Relaxed structures: Fm-3m CaF2(110) on Fm-3m MgS(100)

2 cells of CaF2(110) on 3 of MgS(100), with [1-10] along [011]; the film is strained by +1.2% and −4.5% in the plane and +2.1% along its normal. The learned potential PET-MAD placed the film on the substrate, for up to three pairs of terminations. DFT then relaxed up to 6 Å on each side of the interface, with the rest of the substrate held and the rest of the film rigid, and the same atoms of each slab alone.

The interface (20 Ca, 40 F, 21 Mg and 21 S atoms), relaxed in r2SCAN+rVV10:
102
Lattice="3.6629 0 0 0 10.9889 0 0 0 50.4" pbc="T T F"
S 1.83 1.828 7.323
S 1.83 5.491 7.323
S 1.83 9.153 7.323
Mg 3.66 -0.001 7.507
Mg 3.66 3.662 7.507
Mg 3.66 7.325 7.507
Mg 1.831 1.831 9.935
Mg 1.831 5.494 9.935
Mg 1.831 9.156 9.935
S 3.662 3.66 10.014
S 3.662 7.323 10.014
S 3.662 10.986 10.014
Mg 0 0 12.578
S 1.831 1.831 12.578
Mg 0 3.663 12.578
S 1.831 5.494 12.578
Mg 0 7.326 12.578
S 1.831 9.157 12.578
S 0 0 15.168
Mg 1.831 1.831 15.168
S 0 3.663 15.168
Mg 1.831 5.494 15.168
S 0 7.326 15.168
Mg 1.831 9.157 15.168
Mg 0 0 17.759
S 1.831 1.831 17.759
Mg 0 3.663 17.759
S 1.831 5.494 17.759
Mg 0 7.326 17.759
S 1.831 9.157 17.759
Mg 1.832 9.147 20.331
S 0.001 10.972 20.343
Mg 1.832 1.813 20.359
S 0.001 3.662 20.359
Mg 1.832 5.489 20.368
S 0.001 7.31 20.384
Mg 0.002 0.079 22.943
S 1.833 1.799 22.93
Mg 0.002 3.522 22.925
S 1.833 9.154 22.897
S 1.833 5.478 22.99
Mg 0.002 7.327 23.023
F 0.002 0.074 25.101
F 0.002 3.243 25.075
F 0.002 8.342 25.456
Ca 1.833 9.678 25.539
Ca 1.834 4.552 25.584
F 0.003 5.795 25.692
Ca 0.003 1.613 27.11
F 1.835 0.226 27.251
F 1.835 2.976 27.254
Ca 0.003 7.101 27.483
F 1.835 8.506 27.483
F 1.835 5.719 27.567
F 0.004 0.277 29.261
F 0.004 2.921 29.261
Ca 1.835 4.318 29.37
F 0.004 5.723 29.416
F 0.004 8.477 29.391
Ca 1.836 9.88 29.358
F 1.836 0.195 31.298
Ca 0.004 1.598 31.298
F 1.836 3 31.298
F 1.836 5.69 31.298
Ca 0.004 7.092 31.298
F 1.836 8.495 31.298
F 0.004 0.253 33.257
F 0.004 2.943 33.257
Ca 1.836 4.345 33.257
F 0.004 5.747 33.257
F 0.004 8.437 33.257
Ca 1.836 9.839 33.257
F 1.836 0.195 35.216
Ca 0.004 1.598 35.216
F 1.836 3 35.216
F 1.836 5.69 35.216
Ca 0.004 7.092 35.216
F 1.836 8.495 35.216
F 0.004 0.253 37.175
F 0.004 2.943 37.175
Ca 1.836 4.345 37.175
F 0.004 5.747 37.175
F 0.004 8.437 37.175
Ca 1.836 9.839 37.175
F 1.836 0.193 39.142
Ca 0.004 1.597 39.111
F 1.836 3.002 39.142
F 1.836 5.687 39.142
Ca 0.004 7.092 39.111
F 1.836 8.496 39.142
F 0.005 0.247 41.069
F 0.006 2.949 41.068
F 0.005 5.741 41.069
F 0.006 8.443 41.068
Ca 1.837 4.345 41.18
Ca 1.837 9.839 41.18
Ca 0.007 1.597 42.878
Ca 0.007 7.091 42.878
F 1.838 0.272 43.084
F 1.838 2.923 43.077
F 1.838 5.766 43.084
F 1.838 8.418 43.077

The strained slab of Fm-3m CaF2(110) alone (20 Ca and 40 F atoms), relaxed in r2SCAN+rVV10:
60
Lattice="3.6629 0 0 0 10.9889 0 0 0 30.72" pbc="T T F"
F 0.01 0.143 6.538
F 0.01 2.976 6.536
F 0.01 5.637 6.538
F 0.01 8.47 6.536
Ca 1.842 4.306 6.725
Ca 1.842 9.801 6.725
Ca 0.01 1.559 8.428
Ca 0.01 7.053 8.428
F 1.841 0.164 8.538
F 1.841 2.954 8.537
F 1.841 5.659 8.538
F 1.841 8.448 8.537
F 0.009 0.216 10.46
F 0.009 2.901 10.459
Ca 1.84 4.306 10.495
F 0.009 5.71 10.46
F 0.009 8.396 10.459
Ca 1.84 9.8 10.495
F 1.84 0.156 12.422
Ca 0.008 1.559 12.422
F 1.84 2.961 12.422
F 1.84 5.651 12.422
Ca 0.008 7.053 12.422
F 1.84 8.455 12.422
F 0.008 0.214 14.381
F 0.008 2.904 14.381
Ca 1.839 4.306 14.381
F 0.008 5.708 14.381
F 0.008 8.398 14.381
Ca 1.839 9.8 14.381
F 1.84 0.156 16.34
Ca 0.008 1.559 16.34
F 1.84 2.961 16.34
F 1.84 5.651 16.34
Ca 0.008 7.053 16.34
F 1.84 8.455 16.34
F 0.008 0.214 18.299
F 0.008 2.904 18.299
Ca 1.839 4.306 18.299
F 0.008 5.708 18.299
F 0.008 8.398 18.299
Ca 1.839 9.8 18.299
Ca 0.008 1.558 20.235
Ca 0.008 7.053 20.235
F 1.84 0.153 20.267
F 1.84 2.963 20.266
F 1.84 5.648 20.267
F 1.84 8.457 20.266
F 0.009 0.208 22.193
F 0.01 2.909 22.192
F 0.009 5.702 22.193
F 0.01 8.404 22.192
Ca 1.84 4.305 22.304
Ca 1.84 9.8 22.304
Ca 0.011 1.558 24.003
Ca 0.011 7.052 24.003
F 1.841 0.233 24.209
F 1.842 2.884 24.201
F 1.841 5.727 24.209
F 1.842 8.379 24.201
